Relaxed surfaces of KClO2 (Cmcm)

Miller indices refer to the conventional cell with roughly a = 6.1 Å, b = 6.4 Å, c = 7.4 Å. A slab's termination, or an adsorbate's site, needn't be the most stable one. Unless it was free, the lattice is the bulk crystal's, which may come from another functional.

A (113) slab (20 Cl, 20 K and 40 O atoms), relaxed in r2SCAN with the first 30 atoms held:
80
Lattice="8.8241 0 0 0.3837 15.1289 0 0 0 26.2543" pbc="T T F"
O 0.58 4.714 11.458
O 4.992 4.714 11.458
Cl 2.13 4.479 11.589
Cl 6.542 4.479 11.589
O 2.313 11.714 11.771
O 6.726 11.714 11.771
K 4.54 7.415 12.058
K 8.952 7.415 12.058
O 2.354 3.116 12.344
O 6.766 3.116 12.344
Cl 2.537 10.352 12.527
Cl 6.95 10.352 12.527
O 4.088 10.117 12.657
O 8.5 10.117 12.657
K 4.668 13.051 13.127
K 9.08 13.051 13.127
O 0.452 0.857 13.597
O 4.864 0.857 13.597
Cl 2.002 0.622 13.728
Cl 6.415 0.622 13.728
O 2.186 7.857 13.91
O 6.598 7.857 13.91
K 4.412 3.558 14.197
K 8.824 3.558 14.197
O 2.61 14.388 14.483
O 7.022 14.388 14.483
Cl 2.41 6.495 14.666
Cl 6.822 6.495 14.666
O 3.96 6.26 14.796
O 8.372 6.26 14.796
K 8.838 0.808 7.746
Cl 2.102 3.235 8.082
Cl 6.612 3.244 8.081
O 3.732 3.044 8.348
O 5.171 8.13 8.402
O 8.201 3.132 8.616
Cl 6.584 8.256 8.846
K 4.436 5.411 8.86
K 8.949 5.549 8.939
O 2.496 13.021 8.986
Cl 2.274 8.246 9.254
O 0.748 8.562 9.373
O 6.734 9.616 9.426
O 2.015 0.238 9.544
O 6.749 0.408 9.506
O 6.762 7.258 9.962
K 9.032 11.178 10.026
K 4.622 11.275 9.996
Cl 2.644 14.003 10.099
O 2.593 6.997 10.162
Cl 7.175 14.152 10.231
K 4.455 1.716 10.468
O 4.094 13.972 10.505
O 8.672 13.842 10.603
K 8.804 1.848 10.946
K 4.56 9.126 15.308
O 0.83 12.131 15.749
O 5.076 12.261 15.651
K 8.909 9.258 15.786
Cl 6.573 11.95 16.023
O 1.947 3.977 16.092
Cl 2.28 12.1 16.156
K 4.715 14.924 16.228
O 6.602 3.716 16.293
K 9.126 14.828 16.258
O 6.615 10.565 16.749
O 2.525 10.736 16.71
O 6.63 1.358 16.828
O 3.792 2.412 16.881
Cl 2.266 2.728 17
K 4.415 5.425 17.315
O 2.427 13.082 17.268
Cl 6.78 2.717 17.408
K 8.929 5.562 17.394
O 5.163 7.842 17.638
O 8.193 2.844 17.852
O 0.808 7.93 17.906
Cl 2.438 7.739 18.173
Cl 6.752 7.729 18.173
K 4.526 10.166 18.508

A (113) slab (10 Cl, 10 K and 20 O atoms), relaxed in r2SCAN with the first 15 atoms held:
40
Lattice="4.4121 0 0 0.3837 15.1289 0 0 0 25.7843" pbc="T T F"
K 0 0 10.988
O 2.61 10.83 11.275
Cl 2.41 2.937 11.457
O 3.96 2.701 11.588
K 4.54 5.636 12.058
O 0.707 8.571 12.528
Cl 2.258 8.335 12.658
O 2.058 0.442 12.841
K 4.668 11.272 13.127
O 2.482 6.973 13.414
Cl 2.665 14.209 13.596
O 4.216 13.973 13.727
K 4.412 1.779 14.197
O 0.58 4.714 14.667
Cl 2.13 4.479 14.797
K 0.691 13.54 7.822
Cl 2.286 1.075 8.125
O 0.74 1.309 8.146
O 2.491 8.402 8.564
O 2.955 14.733 8.638
K 4.443 3.9 9.033
Cl 2.559 6.907 9.02
O 4.045 6.527 9.4
K 0.303 9.243 10.014
O 0.977 12.426 10.096
Cl 2.501 12.145 10.447
O 2.182 4.17 10.489
O 2.308 11.643 14.727
O 2.349 3.022 15.339
K 4.548 7.454 15.523
O 4.153 10.19 15.695
Cl 2.616 10.48 15.753
K 4.718 13.047 16.412
O 0.472 0.83 16.635
Cl 1.987 0.536 16.959
O 2.361 7.156 16.987
O 2.529 14.161 17.343
K 4.338 3.486 17.36
O 2.134 4.816 18.076
Cl 1.998 6.365 18.291

A (112) slab (8 Cl, 8 K and 16 O atoms), relaxed in r2SCAN with the first 13 atoms held:
32
Lattice="4.4121 0 0 0.2558 11.4732 0 0 0 25.8451" pbc="T T F"
O 2.186 4.17 11.255
K 0 0 12.338
Cl 2.41 2.973 12.251
K 0.128 5.737 12.338
O 0.707 8.707 12.252
O 3.96 2.766 12.423
Cl 2.258 8.501 12.424
O 2.482 7.303 13.421
O 2.058 0.78 14.075
O 0.58 5.317 15.073
Cl 2.537 11.055 15.071
K 4.412 2.346 15.158
K 4.54 8.083 15.158
O 2.427 7.678 8.596
O 0.652 0.041 8.965
Cl 2.111 0.191 9.204
Cl 2.567 6.279 9.28
O 2.364 1.644 9.395
K 0.235 8.83 9.469
K 0.114 3.311 9.618
O 4.076 6.048 9.689
O 2.64 10.977 10.514
Cl 2.14 5.181 15.239
O 4.086 10.779 15.151
O 2.396 4.016 16.266
O 2.154 9.012 17.14
O 0.416 1.814 17.805
K 0.112 4.478 17.833
K 4.478 10.749 17.834
O 3.827 7.207 17.882
Cl 2.342 7.687 17.987
Cl 2.023 1.688 18.285

A (201) slab (16 Cl, 16 K and 32 O atoms), relaxed in r2SCAN with the first 24 atoms held:
64
Lattice="6.3294 0 0 0 15.9104 0 0 0 26.9017" pbc="T T F"
K 3.165 1.188 11.567
K 0 9.143 11.567
O 2.045 6.959 12.033
O 5.21 14.915 12.033
Cl 0.195 2.88 12.276
Cl 3.359 10.835 12.276
O 5.21 6.756 12.519
O 2.045 14.711 12.519
K 3.165 4.572 12.985
K 0 12.527 12.985
O 1.12 2.388 13.451
O 4.284 10.343 13.451
Cl 6.135 6.263 13.694
Cl 2.97 14.219 13.694
O 4.284 2.184 13.937
O 1.12 10.139 13.937
K 0 0 14.403
K 3.165 7.955 14.403
O 5.21 5.771 14.869
O 2.045 13.726 14.869
Cl 3.359 1.692 15.112
Cl 0.195 9.647 15.112
O 2.045 5.568 15.355
O 5.21 13.523 15.355
Cl 2.529 0.182 7.874
Cl 5.4 7.807 7.893
O 5.027 4.148 8.496
O 1.825 12.228 8.492
K 0.229 2.001 8.585
K 3.551 10.043 8.655
O 6.211 10.873 8.853
Cl 0.592 12.077 9.308
Cl 3.8 3.803 9.384
O 1.987 0.244 9.462
O 5.073 8.052 9.519
O 5.167 0.139 9.795
O 2.022 8.244 9.876
K 0.197 5.904 9.976
K 3.349 13.921 9.98
O 1.078 11.804 10.717
Cl 2.971 7.431 10.808
Cl 6.136 15.38 10.815
O 4.265 3.625 10.885
O 1.121 3.469 11.178
O 4.27 11.518 11.223
K 6.197 3.431 15.471
K 3.035 11.325 15.538
O 4.233 1.147 16.335
O 1.089 9.102 16.312
O 0.935 1.219 16.836
Cl 2.354 5.691 16.803
Cl 5.543 13.634 16.797
O 4.218 9.18 16.976
O 3.644 5.006 17.106
K 5.713 6.991 17.055
O 0.501 12.934 17.08
K 2.578 14.903 17.131
O 1.293 4.911 17.537
O 4.486 12.866 17.543
K 6.124 10.578 18.124
Cl 0.273 0.921 18.241
K 2.949 2.64 18.177
Cl 3.535 8.913 18.486
O 1.428 0.649 19.263

A (101) slab (40 Cl, 40 K and 80 O atoms), relaxed in r2SCAN with the first 40 atoms held:
160
Lattice="9.5728 0 0 0 25.3176 0 0 0 27.3415" pbc="T T F"
Cl 4.218 3.359 12.493
Cl 9.004 6.135 12.493
Cl 4.218 9.689 12.493
Cl 9.004 12.464 12.493
Cl 4.218 16.018 12.493
Cl 9.004 18.794 12.493
Cl 4.218 22.347 12.493
Cl 9.004 25.123 12.493
O 3.4 4.284 13.469
O 8.186 5.21 13.469
O 3.4 10.614 13.469
O 8.186 11.539 13.469
O 3.4 16.943 13.469
O 8.186 17.869 13.469
O 3.4 23.272 13.469
O 8.186 24.198 13.469
K 5.624 0 13.671
K 0.837 3.165 13.671
K 5.624 6.329 13.671
K 0.837 9.494 13.671
K 5.624 12.659 13.671
K 0.837 15.823 13.671
K 5.624 18.988 13.671
K 0.837 22.153 13.671
O 3.061 1.12 13.873
O 7.848 2.045 13.873
O 3.061 7.449 13.873
O 7.848 8.375 13.873
O 3.061 13.778 13.873
O 7.848 14.704 13.873
O 3.061 20.108 13.873
O 7.848 21.033 13.873
Cl 2.243 0.195 14.849
Cl 7.03 2.97 14.849
Cl 2.243 6.524 14.849
Cl 7.03 9.299 14.849
Cl 2.243 12.853 14.849
Cl 7.03 15.629 14.849
Cl 2.243 19.183 14.849
Cl 7.03 21.958 14.849
Cl 2.282 11.279 7.265
Cl 7.011 17.422 7.295
Cl 7.677 10.137 7.445
Cl 8.041 22.876 7.443
Cl 3.19 5.513 7.469
Cl 2.982 18.501 7.453
K 5.487 21.396 8.4
K 0.631 6.876 8.585
K 4.727 10.1 8.71
K 9.57 18.378 8.7
K 4.673 15.973 8.834
O 2.554 5.023 8.948
O 2.422 11.431 8.924
K 9.422 12.49 8.852
O 7.244 17.077 8.913
O 7.312 23.384 8.871
O 7.346 10.693 8.994
O 2.632 17.849 8.959
K 9.301 25.22 9.046
K 4.534 3.229 9.067
O 6.962 1.45 9.318
O 2.163 1.681 9.305
O 6.964 13.883 9.252
O 2.233 14.635 9.264
O 6.503 5.24 9.455
Cl 6.353 6.716 9.526
O 7.723 7.289 9.47
O 2.669 8.446 9.531
O 3.046 21.264 9.545
O 1.693 23.225 9.454
O 7.52 20.004 9.578
Cl 1.641 21.746 9.552
Cl 6.114 0.373 10.08
Cl 1.327 2.756 10.086
Cl 6.148 12.902 10.146
Cl 1.392 15.609 10.138
Cl 1.591 9.337 10.247
Cl 6.426 19.128 10.288
O 5.806 7.082 10.877
O 1.081 21.374 10.9
K 7.679 3.378 11.148
K 2.836 12.698 11.09
K 7.625 15.776 11.077
K 7.735 22.183 11.15
K 2.893 25.099 11.119
K 2.944 6.318 11.2
K 7.76 9.462 11.187
O 0.641 14.748 11.249
K 3.02 19.009 11.184
O 5.362 1.101 11.275
O 0.573 2.016 11.274
O 0.838 8.373 11.283
O 5.42 13.766 11.273
O 5.666 20.107 11.303
O 5.157 10.577 11.621
O 0.357 11.539 11.643
O 5.156 4.282 11.668
O 0.396 5.209 11.685
O 5.164 16.945 11.666
O 0.416 17.921 11.662
O 0.377 24.188 11.687
O 5.245 23.265 11.77
K 8.516 0.22 15.823
K 3.733 3.148 15.801
K 8.463 6.479 15.843
O 1.422 7.445 15.833
K 3.766 15.644 15.822
K 8.582 19.014 15.811
K 3.7 21.962 15.783
O 1.521 1.111 15.923
O 6.245 2.013 15.853
O 6.229 8.386 15.873
K 8.479 12.71 15.929
O 1.488 13.754 15.915
O 6.328 14.725 15.94
O 1.548 20.124 15.934
O 6.256 21.052 15.895
K 3.607 9.455 15.953
O 5.972 5.181 16.315
O 1.24 16.965 16.26
O 5.364 11.855 16.435
O 5.684 18.153 16.511
O 0.817 3.978 16.579
O 0.949 23.143 16.726
O 0.882 10.365 16.961
Cl 5.023 5.973 17.304
Cl 0.376 16.146 17.304
O 9.09 21.45 17.703
O 6.431 24.62 17.696
Cl 5.324 12.429 17.806
O 4.439 13.64 17.8
O 9.233 2.266 17.864
Cl 0.446 3.538 17.946
O 8.274 10.666 17.888
Cl 5.395 18.472 17.924
Cl 0.742 22.265 17.922
O 4.116 4.907 18.039
O 9.267 8.495 17.979
O 4.601 19.746 17.985
Cl 9.563 9.956 18.088
O 9.021 17.189 18.058
O 4.634 0.839 18.238
K 6.551 3.251 18.164
K 1.962 18.688 18.166
K 1.892 0.09 18.275
K 1.806 6.611 18.311
K 6.549 21.837 18.324
O 4.288 23.78 18.344
O 3.765 8.261 18.364
K 1.876 12.739 18.372
O 8.996 13.811 18.392
K 6.896 15.377 18.431
O 4.499 17.392 18.439
O 9.092 4.578 18.488
K 6.218 9.088 18.503
Cl 5.285 24.873 18.609
O 4.639 11.422 18.664
O 0.468 23.181 19.064
Cl 3.432 8.614 19.969
Cl 8.764 13.401 20.002
